Relaxed structures from a DFT study of interstitial H in a stack of orthorhombic Hf0.5Zr0.5O2 between TiN(111) electrodes

They can include metastable forms and reference structures, such as a clean host or a free molecule. Learned potentials proposed many of the starting structures, and made any amorphous part.

A periodic cell (HHf36N60O144Ti80Zr36, net moment 1.1 μB), relaxed in r2SCAN:
357
Lattice="15.1531 0 0 0 10.5307 0 -2.4378 1.1262 24.9902" pbc="T T T"
Ti 8.73 0.148 0.002
Ti 5.647 0.169 -0.002
Ti 1.088 2.751 0.04
Ti 4.072 2.844 0.028
Ti 10.154 2.764 0.018
Ti 1.103 8.016 0.042
Ti 4.09 8.11 0.019
Ti 2.664 0.162 0.077
Ti 2.654 5.425 0.076
N 13.241 1.067 0.821
N 10.209 6.298 1.004
N 1.104 1.024 1.145
N 10.255 1.017 1.084
N 4.146 1.077 1.129
N 7.17 1.082 1.056
N 2.591 3.672 1.145
N 5.637 3.716 1.08
N 8.688 3.694 1.064
N 11.723 3.662 1.066
N 14.737 3.67 1.1
N 1.109 6.287 1.147
N 4.137 6.337 1.127
N 7.165 6.342 1.067
N 13.233 6.3 1.075
N 8.68 8.934 1.07
N 11.737 8.916 1.092
N 14.744 8.938 1.128
N 5.646 8.977 1.101
N 2.602 8.935 1.151
Ti 10.211 4.583 2.243
Ti 8.685 7.183 2.231
Ti 2.611 1.944 2.341
Ti 8.68 1.927 2.272
Ti 11.766 1.911 2.286
Ti 14.702 1.895 2.334
Ti 5.652 1.953 2.271
Ti 1.107 4.549 2.328
Ti 13.24 4.55 2.278
Ti 4.134 4.569 2.33
Ti 7.176 4.553 2.259
Ti 2.614 7.202 2.345
Ti 5.651 7.22 2.267
Ti 11.731 7.194 2.264
Ti 14.736 7.18 2.328
Ti 1.109 9.82 2.332
Ti 4.148 9.833 2.329
Ti 7.172 9.824 2.27
Ti 10.196 9.828 2.298
Ti 13.24 9.84 2.308
H 13.232 1.029 2.734
N 5.657 0.194 3.52
N 8.693 0.176 3.508
N 7.179 2.812 3.503
N 10.221 2.799 3.506
N 8.701 5.439 3.49
N 11.717 5.441 3.515
N 5.655 5.45 3.514
N 7.182 8.073 3.504
N 10.207 8.054 3.51
N 13.226 8.076 3.546
N 2.622 0.166 3.578
N 1.087 2.796 3.574
N 4.129 2.805 3.56
N 13.231 2.886 3.585
N 2.613 5.428 3.579
N 14.74 5.441 3.565
N 1.101 8.062 3.583
N 4.135 8.065 3.558
N -0.339 10.662 3.617
N 11.652 10.652 3.579
Ti 7.189 1.026 4.72
Ti 8.705 3.689 4.717
Ti 7.176 6.307 4.706
Ti 10.202 6.335 4.749
Ti 8.693 8.948 4.729
Ti 1.116 1.033 4.844
Ti 4.13 1.046 4.797
Ti 13.208 1.027 4.824
Ti 10.205 1.057 4.758
Ti -0.417 3.697 4.787
Ti 2.633 3.691 4.837
Ti 5.647 3.67 4.759
Ti 11.707 3.695 4.784
Ti 1.121 6.306 4.842
Ti 4.129 6.301 4.804
Ti 13.199 6.295 4.8
Ti 2.634 8.944 4.831
Ti 5.662 8.948 4.761
Ti 11.699 8.945 4.799
Ti -0.404 8.95 4.801
N 5.7 1.94 5.942
N 8.698 1.918 5.934
N 10.203 4.536 5.941
N 7.188 4.572 5.875
N 5.671 7.201 5.937
N 8.691 7.177 5.932
N 7.18 9.863 5.912
N -0.434 1.922 6.011
N 2.641 1.896 6.021
N 11.718 1.954 5.97
N 4.162 4.537 6
N 1.104 4.563 6.013
N 13.181 4.595 6.013
N -0.438 7.187 6.002
N 2.632 7.161 6.006
N 11.709 7.213 5.973
N 1.098 9.824 6.022
N 4.163 9.81 5.967
N 10.187 9.805 5.952
N 13.171 9.853 6.013
Ti 7.226 2.862 7.019
Ti 5.731 5.423 7.01
Ti 8.683 5.391 7.048
Ti 7.196 8.114 6.995
Ti 5.651 10.735 7.031
Ti 1.098 2.815 7.149
Ti 10.215 2.755 7.123
Ti 13.252 2.868 7.107
Ti -0.459 5.428 7.125
Ti 11.628 5.502 7.097
Ti 10.208 8.03 7.123
Ti 4.199 8.089 7.122
Ti 13.237 8.13 7.103
Ti -0.49 10.685 7.139
Ti 8.688 10.684 7.062
Ti 11.61 10.774 7.117
Ti 4.215 2.786 7.153
Ti 2.655 5.375 7.184
Ti 1.086 8.075 7.153
Ti 2.68 10.616 7.185
O 5.821 9.009 8.139
O 5.848 3.682 8.196
O 7.162 6.353 8.164
O 1.215 1.11 8.357
O -0.555 3.524 8.448
O 8.709 3.624 8.436
O 1.157 6.398 8.375
O -0.579 8.78 8.447
O 4.243 0.932 8.493
O 9.929 1.026 8.498
O 9.956 6.271 8.471
O 8.702 8.823 8.464
Zr 2.682 2.268 9.553
Zr 10.463 4.482 9.578
Zr 0.74 4.728 9.588
Zr 2.622 7.551 9.579
Zr 10.458 9.763 9.578
Zr 0.714 9.99 9.585
Zr 8.096 1.856 9.728
Zr 13.121 1.726 9.829
Zr 4.934 4.436 9.845
Zr 13.098 7.027 9.831
Zr 8.102 7.114 9.78
Zr 4.835 9.658 9.791
O 6.666 0.597 10.616
O 6.648 3.176 10.726
O 11.739 3.199 10.704
O 6.657 5.843 10.703
O 6.614 8.442 10.706
O 11.713 8.467 10.715
O 11.712 0.565 10.821
O 11.708 5.831 10.813
O 1.783 0.727 11.01
O 1.385 3.277 10.983
O -0.81 5.563 11.039
O 1.771 5.986 11.04
O 1.321 8.56 11.027
O 9.178 0.508 11.089
O 9.204 3.132 11.121
O 9.176 5.778 11.078
O -0.808 10.814 11.079
O 4.013 2.913 11.159
O 9.173 8.382 11.182
O 3.953 8.165 11.258
O -1.109 2.808 11.443
O 13.999 8.055 11.485
O 4.388 10.704 11.601
O 4.395 5.426 11.656
Hf 7.739 9.751 11.938
Hf 5.537 1.804 12.004
Hf 10.574 1.847 12.047
Hf 12.911 4.416 12.035
Hf 7.754 4.476 11.966
Hf 5.514 7.086 12.025
Hf 10.584 7.11 12.066
Hf 12.898 9.686 12.057
Hf 0.485 1.795 12.207
Hf 2.709 4.45 12.179
Hf 0.471 7.065 12.224
Hf 2.707 9.709 12.165
O 6.897 0.671 13.241
O 11.9 0.626 13.316
O 6.465 3.303 13.26
O 11.523 3.27 13.283
O 6.901 5.937 13.27
O 11.908 5.889 13.308
O 11.513 8.536 13.297
O 6.459 8.576 13.256
O 1.435 3.171 13.476
O 1.774 5.801 13.507
O 1.429 8.436 13.498
O 1.772 11.073 13.495
O 8.86 3.997 13.745
O 9.529 1.369 13.794
O 9.532 6.627 13.799
O 8.842 9.274 13.757
O -0.604 1.283 13.921
O 4.537 1.413 13.91
O -1.25 3.978 13.863
O 3.779 3.956 13.94
O -0.605 6.546 13.937
O 4.541 6.686 13.943
O -1.258 9.248 13.884
O 3.773 9.234 13.949
Zr 7.839 2.246 14.563
Zr 12.897 2.21 14.619
Zr 10.515 4.844 14.592
Zr 5.463 4.874 14.561
Zr 7.835 7.515 14.56
Zr 12.899 7.481 14.626
Zr 5.456 10.136 14.557
Zr 10.5 10.113 14.595
Zr 2.842 2.171 14.732
Zr 2.836 7.443 14.741
Zr 0.398 4.796 14.765
Zr 0.404 10.066 14.76
O 6.869 0.848 15.849
O 6.489 3.493 15.844
O 6.481 8.755 15.846
O 11.884 0.854 15.893
O 11.528 3.483 15.87
O 6.876 6.111 15.86
O 11.886 6.117 15.887
O 11.523 8.751 15.876
O 1.771 0.862 16.016
O 1.438 3.484 16.038
O 1.771 6.129 16.025
O 1.431 8.753 16.048
O 8.882 2.825 16.337
O 8.878 8.089 16.337
O -1.22 2.809 16.404
O 4.45 5.431 16.368
O 9.506 5.435 16.375
O -1.228 8.069 16.418
O 4.447 10.702 16.365
O 9.495 10.709 16.375
O 3.832 2.812 16.459
O -0.616 5.444 16.496
O 3.827 8.081 16.466
O -0.619 10.71 16.493
Hf 5.512 1.896 17.103
Hf 10.52 1.904 17.134
Hf 7.836 4.527 17.126
Hf 5.508 7.16 17.099
Hf 10.523 7.173 17.125
Hf 7.827 9.796 17.123
Hf 2.812 4.544 17.226
Hf 12.865 4.525 17.164
Hf 2.812 9.809 17.226
Hf 12.863 9.791 17.168
Hf 0.425 1.9 17.263
Hf 0.425 7.166 17.274
O 6.507 3.239 18.401
O 11.511 3.273 18.426
O 6.836 5.882 18.429
O 11.864 5.904 18.437
O 6.492 8.509 18.416
O 11.508 8.532 18.431
O 6.834 11.149 18.435
O 11.857 11.164 18.444
O 1.751 5.819 18.53
O 1.753 11.089 18.524
O 1.445 3.191 18.593
O 1.447 8.458 18.6
O 4.446 1.352 18.79
O 4.443 6.619 18.78
O 9.479 1.392 18.878
O -1.256 3.989 18.907
O 3.833 3.962 18.93
O 8.842 4 18.916
O 9.477 6.641 18.86
O 3.831 9.235 18.936
O -1.259 9.257 18.913
O 8.838 9.271 18.884
O -0.616 1.352 19.006
O -0.616 6.62 19.017
Zr 7.838 2.231 19.735
Zr 12.872 2.252 19.709
Zr 5.459 4.873 19.669
Zr 10.483 4.9 19.688
Zr 7.84 7.48 19.7
Zr 12.867 7.521 19.719
Zr 5.448 10.152 19.682
Zr 10.472 10.153 19.7
Zr 2.883 2.165 19.78
Zr 0.386 4.814 19.796
Zr 2.898 7.431 19.784
Zr 0.387 10.08 19.792
O 1.7 0.956 21.047
O 6.437 3.55 20.999
O 11.421 3.551 21.042
O 4.204 5.778 21.114
O 1.712 6.221 21.059
O 6.772 6.152 21.096
O 11.884 6.181 21.056
O 6.425 8.79 21.059
O 11.442 8.826 21.053
O 4.184 11.041 21.125
O 6.739 11.431 21.093
O 11.904 11.451 21.061
O 1.414 3.596 21.243
O 1.402 8.86 21.247
O 8.923 8.204 21.324
O -1.255 2.984 21.393
O 3.874 3.091 21.434
O 9.406 5.625 21.373
O -1.253 8.243 21.407
O 3.863 8.341 21.443
O 9.419 10.915 21.361
O 8.856 2.932 21.458
O -0.71 5.528 21.488
O -0.707 10.794 21.488
Hf 7.893 9.803 22.114
Hf 0.278 1.943 22.175
Hf 5.337 1.995 22.216
Hf 10.5 2.015 22.239
Hf 7.884 4.617 22.166
Hf 2.852 4.743 22.236
Hf 0.277 7.198 22.186
Hf 5.354 7.229 22.218
Hf 2.836 9.974 22.227
Hf 12.794 4.645 22.265
Hf 10.471 7.267 22.27
Hf 12.803 9.903 22.263
O 12.207 3.056 23.594
O 4.602 5.683 23.612
O 11.083 5.665 23.58
O 12.233 8.311 23.623
O 11.037 10.935 23.576
O 4.724 11.06 23.64
O 6.34 3.054 23.665
O 1.631 5.749 23.671
O 1.63 11.025 23.662
O 7.738 10.996 23.757
O 0.207 3.054 23.855
O 0.213 8.325 23.859
Ti 12.36 1.269 24.947
Ti 4.729 4.012 24.924
Ti 10.788 3.967 24.899
Ti 9.306 6.524 24.918
Ti 6.192 6.577 24.924
Ti 10.843 9.197 24.931
Ti 4.68 9.28 24.925
Ti 9.309 1.19 24.965
Ti 3.22 6.588 24.97
Ti 12.335 6.591 24.951
Ti 7.785 9.21 24.983

A periodic cell (HHf36N60O144Ti80Zr36, net moment 1.2 μB), relaxed in r2SCAN:
357
Lattice="15.1531 0 0 0 10.5307 0 -2.4378 1.1262 24.9902" pbc="T T T"
Ti 1.122 2.764 0.024
Ti 4.105 2.85 0.016
Ti 10.172 2.768 0.011
Ti 1.116 8.03 0.029
Ti 4.116 8.115 0.008
Ti 2.695 0.174 0.067
Ti 2.679 5.438 0.062
N 7.2 1.089 1.045
N 10.237 6.299 0.997
N 1.136 1.026 1.121
N 10.268 1.024 1.08
N 4.178 1.086 1.115
N 13.273 1.054 1.088
N 2.623 3.682 1.129
N 5.667 3.725 1.07
N 8.709 3.7 1.06
N 11.742 3.664 1.062
N 14.76 3.669 1.087
N 1.135 6.295 1.128
N 4.168 6.345 1.115
N 7.194 6.35 1.063
N 13.257 6.295 1.057
N 2.626 8.944 1.136
N 8.713 8.943 1.069
N 11.76 8.915 1.094
N 14.776 8.938 1.114
N 5.676 8.984 1.089
Ti 10.23 4.584 2.237
Ti 8.71 7.191 2.225
Ti 8.705 1.934 2.266
Ti 11.751 1.932 2.276
Ti 14.769 1.925 2.305
Ti 2.645 1.953 2.319
Ti 5.677 1.958 2.266
Ti 13.263 4.542 2.263
Ti 1.139 4.558 2.315
Ti 4.165 4.577 2.316
Ti 7.202 4.559 2.254
Ti 2.644 7.207 2.325
Ti 5.678 7.231 2.263
Ti 11.749 7.183 2.263
Ti 14.764 7.171 2.313
Ti 1.129 9.827 2.319
Ti 4.18 9.845 2.313
Ti 7.203 9.832 2.263
Ti 10.232 9.844 2.304
Ti 13.27 9.796 2.269
N -0.33 0.211 3.516
N 5.685 0.201 3.512
N 8.723 0.184 3.504
N 11.695 0.206 3.495
N 4.16 2.812 3.547
N 7.202 2.818 3.497
N 10.232 2.81 3.509
N 13.253 2.792 3.54
N 11.742 5.431 3.504
N 14.765 5.433 3.544
N 5.681 5.46 3.509
N 8.73 5.45 3.489
N 13.249 7.993 3.5
N 4.16 8.075 3.547
N 7.213 8.083 3.498
N 10.253 8.072 3.522
N 2.652 0.172 3.556
N 1.131 2.813 3.555
N 2.641 5.44 3.561
N 1.112 8.077 3.572
H 13.253 9.813 4.478
Ti 7.217 1.03 4.717
Ti 8.726 3.695 4.71
Ti 7.203 6.317 4.701
Ti 8.72 8.958 4.721
Ti 13.226 0.997 4.787
Ti 1.159 1.056 4.798
Ti 4.159 1.054 4.784
Ti 10.227 1.066 4.774
Ti -0.395 3.681 4.763
Ti 2.661 3.705 4.811
Ti 5.673 3.679 4.753
Ti 11.728 3.696 4.777
Ti 1.141 6.316 4.817
Ti 4.156 6.304 4.794
Ti 10.244 6.338 4.758
Ti 13.235 6.298 4.78
Ti -0.406 8.974 4.808
Ti 2.659 8.958 4.812
Ti 5.688 8.953 4.757
Ti 11.764 8.97 4.8
N 5.719 1.944 5.937
N 8.721 1.927 5.936
N 10.231 4.547 5.935
N 7.212 4.583 5.872
N 5.695 7.206 5.93
N 8.719 7.187 5.931
N 7.203 9.868 5.909
N 2.67 1.896 6.006
N 11.737 1.948 5.973
N -0.397 1.957 5.969
N 4.185 4.539 5.984
N 1.136 4.566 5.981
N 13.207 4.592 5.986
N -0.407 7.19 6
N 2.644 7.172 5.995
N 11.751 7.22 5.985
N 1.135 9.832 5.969
N 4.181 9.819 5.959
N 10.232 9.821 5.962
N 13.229 9.874 6.377
Ti 7.243 2.868 7.012
Ti 5.747 5.427 7.002
Ti 8.709 5.394 7.045
Ti 7.218 8.123 6.99
Ti 5.665 10.735 7.029
Ti 1.123 2.823 7.128
Ti 4.228 2.792 7.143
Ti 10.231 2.792 7.12
Ti 13.268 2.877 7.094
Ti -0.418 5.398 7.083
Ti 11.661 5.493 7.106
Ti 1.108 8.066 7.149
Ti 4.211 8.088 7.115
Ti 10.235 8.05 7.124
Ti 13.269 8.063 7.126
Ti 8.705 10.693 7.058
Ti -0.353 10.802 7.074
Ti 2.685 5.367 7.172
Ti 2.68 10.6 7.187
Ti 11.672 10.783 7.163
O 5.831 9.009 8.138
O 5.858 3.685 8.192
O 7.181 6.357 8.154
O 1.208 1.111 8.345
O 1.177 6.352 8.347
O -0.527 3.549 8.407
O 8.708 3.631 8.438
O 4.248 0.924 8.483
O 9.892 1.031 8.527
O 9.966 6.273 8.477
O 8.706 8.818 8.466
O -0.723 8.323 8.859
Zr 2.68 2.229 9.539
Zr 0.593 9.94 9.547
Zr 10.434 4.484 9.596
Zr 0.753 4.716 9.582
Zr 2.602 7.54 9.57
Zr 10.418 9.774 9.606
Zr 8.07 1.857 9.725
Zr 13.064 1.713 9.844
Zr 4.925 4.434 9.835
Zr 8.084 7.119 9.784
Zr 4.828 9.647 9.788
Zr 13.123 7.071 9.853
O 6.637 0.591 10.613
O 6.627 3.173 10.728
O 11.712 3.186 10.709
O 6.634 5.842 10.694
O 6.599 8.438 10.71
O 11.707 8.472 10.718
O 11.683 5.801 10.849
O 11.663 0.562 10.851
O 1.709 0.686 10.965
O 1.388 3.258 10.964
O -0.81 5.568 11.028
O 1.768 5.967 11.034
O 1.271 8.528 11.002
O 9.139 0.52 11.106
O 3.997 2.914 11.145
O 9.184 3.142 11.114
O 9.147 5.786 11.076
O -0.865 10.803 11.071
O 9.166 8.392 11.181
O 3.928 8.164 11.253
O 14.036 2.819 11.405
O 4.333 10.72 11.57
O 4.382 5.417 11.652
O 13.912 8.006 11.67
Hf 7.717 9.749 11.948
Hf 5.511 1.796 12
Hf 12.892 4.417 12.027
Hf 7.729 4.476 11.967
Hf 5.49 7.082 12.024
Hf 10.538 1.854 12.066
Hf 10.576 7.103 12.069
Hf 2.66 9.7 12.129
Hf 12.862 9.691 12.098
Hf 0.463 1.789 12.184
Hf 2.696 4.441 12.175
Hf 0.452 7.045 12.23
O 6.867 0.666 13.24
O 11.869 0.636 13.336
O 6.442 3.301 13.258
O 11.507 3.277 13.285
O 6.878 5.936 13.268
O 11.902 5.897 13.326
O 11.468 8.544 13.31
O 6.434 8.571 13.257
O 1.414 3.168 13.459
O 1.76 5.799 13.501
O 1.396 8.446 13.483
O 1.754 11.079 13.468
O 8.843 3.993 13.741
O 9.5 1.367 13.807
O 9.51 6.621 13.795
O 8.813 9.275 13.765
O -0.627 1.288 13.9
O 4.514 1.407 13.9
O -1.265 3.976 13.853
O 3.76 3.952 13.938
O 4.516 6.682 13.94
O 3.745 9.235 13.926
O -0.598 6.548 13.985
O -1.314 9.281 13.956
Zr 7.811 2.246 14.568
Zr 12.878 2.21 14.622
Zr 10.5 4.846 14.596
Zr 5.443 4.872 14.561
Zr 7.817 7.513 14.561
Zr 12.885 7.481 14.624
Zr 5.425 10.128 14.557
Zr 10.475 10.109 14.609
Zr 2.82 2.168 14.72
Zr 2.809 7.448 14.728
Zr 0.379 4.789 14.765
Zr 0.388 10.075 14.753
O 6.47 3.493 15.844
O 6.46 8.752 15.846
O 6.847 0.846 15.851
O 11.865 0.853 15.904
O 11.509 3.481 15.875
O 6.857 6.109 15.857
O 11.871 6.115 15.894
O 11.5 8.746 15.884
O 1.751 0.857 16.001
O 1.423 3.476 16.03
O 1.76 6.123 16.018
O 1.408 8.748 16.035
O 8.862 2.823 16.341
O 8.858 8.087 16.339
O -1.237 2.807 16.4
O 4.437 5.426 16.37
O 9.488 5.434 16.376
O -1.258 8.054 16.444
O 4.425 10.699 16.362
O 9.475 10.707 16.388
O 3.814 2.806 16.451
O -0.623 5.426 16.512
O 3.808 8.079 16.453
O -0.632 10.709 16.497
Hf 5.491 1.894 17.103
Hf 10.501 1.903 17.142
Hf 7.819 4.525 17.128
Hf 5.489 7.159 17.096
Hf 10.507 7.171 17.128
Hf 7.805 9.793 17.126
Hf 2.795 4.541 17.217
Hf 12.847 4.523 17.169
Hf 2.79 9.803 17.218
Hf 12.847 9.787 17.167
Hf 0.408 1.898 17.258
Hf 0.406 7.159 17.265
O 6.491 3.237 18.398
O 11.494 3.27 18.434
O 6.82 5.882 18.426
O 11.848 5.902 18.441
O 6.474 8.507 18.415
O 11.489 8.53 18.436
O 6.816 11.146 18.439
O 1.738 5.819 18.524
O 1.737 11.091 18.511
O 11.841 11.162 18.454
O 1.427 3.193 18.585
O 1.43 8.459 18.585
O 4.432 1.351 18.792
O 4.427 6.621 18.778
O 9.464 1.39 18.887
O -1.278 3.985 18.914
O 3.817 3.963 18.922
O 8.825 3.998 18.921
O 9.463 6.637 18.865
O 3.812 9.237 18.928
O -1.28 9.259 18.919
O 8.821 9.268 18.887
O -0.631 1.355 19.006
O -0.627 6.619 19.019
Zr 7.82 2.229 19.737
Zr 12.854 2.246 19.718
Zr 5.442 4.872 19.663
Zr 10.469 4.895 19.694
Zr 7.825 7.48 19.699
Zr 12.851 7.518 19.715
Zr 5.429 10.148 19.686
Zr 10.456 10.148 19.704
Zr 2.866 2.168 19.771
Zr 0.369 4.814 19.787
Zr 2.876 7.43 19.773
Zr 0.372 10.081 19.78
O 1.688 0.952 21.033
O 6.42 3.55 20.991
O 11.402 3.544 21.057
O 4.192 5.774 21.113
O 1.695 6.216 21.051
O 6.758 6.152 21.093
O 11.871 6.176 21.055
O 6.414 8.789 21.059
O 11.43 8.82 21.055
O 4.176 11.038 21.134
O 6.729 11.43 21.1
O 11.892 11.446 21.081
O 1.402 3.593 21.231
O 1.391 8.854 21.228
O 8.909 8.203 21.327
O -1.271 2.976 21.403
O 3.86 3.086 21.422
O 9.393 5.62 21.378
O -1.265 8.239 21.405
O 3.853 8.336 21.426
O 9.411 10.909 21.366
O 8.834 2.926 21.47
O -0.725 5.52 21.485
O -0.712 10.788 21.484
Hf 7.882 9.803 22.118
Hf 0.27 1.941 22.167
Hf 5.327 2.005 22.218
Hf 7.864 4.616 22.166
Hf 2.84 4.735 22.222
Hf 0.262 7.191 22.18
Hf 5.341 7.23 22.213
Hf 2.819 9.964 22.208
Hf 10.476 2.009 22.258
Hf 12.782 4.642 22.271
Hf 10.458 7.261 22.265
Hf 12.802 9.895 22.257
O 12.218 3.04 23.618
O 6.372 3.064 23.649
O 4.635 5.691 23.609
O 11.086 5.657 23.582
O 12.239 8.312 23.621
O 10.995 10.945 23.614
O 4.771 11.064 23.644
O 1.655 5.754 23.666
O 1.653 11.03 23.652
O 0.231 3.06 23.842
O 0.241 8.334 23.845
O 7.793 11.006 23.764
Ti 10.796 3.927 24.908
Ti 4.753 4.021 24.912
Ti 9.332 6.502 24.908
Ti 6.22 6.583 24.922
Ti 12.37 6.564 24.938
Ti 10.862 9.202 24.929
Ti 4.712 9.291 24.911
Ti 9.354 1.211 24.982
Ti 3.239 1.304 24.977
Ti 6.329 1.276 24.983
Ti 12.348 1.302 24.952
Ti 3.254 6.601 24.961
Ti 7.818 9.219 24.985
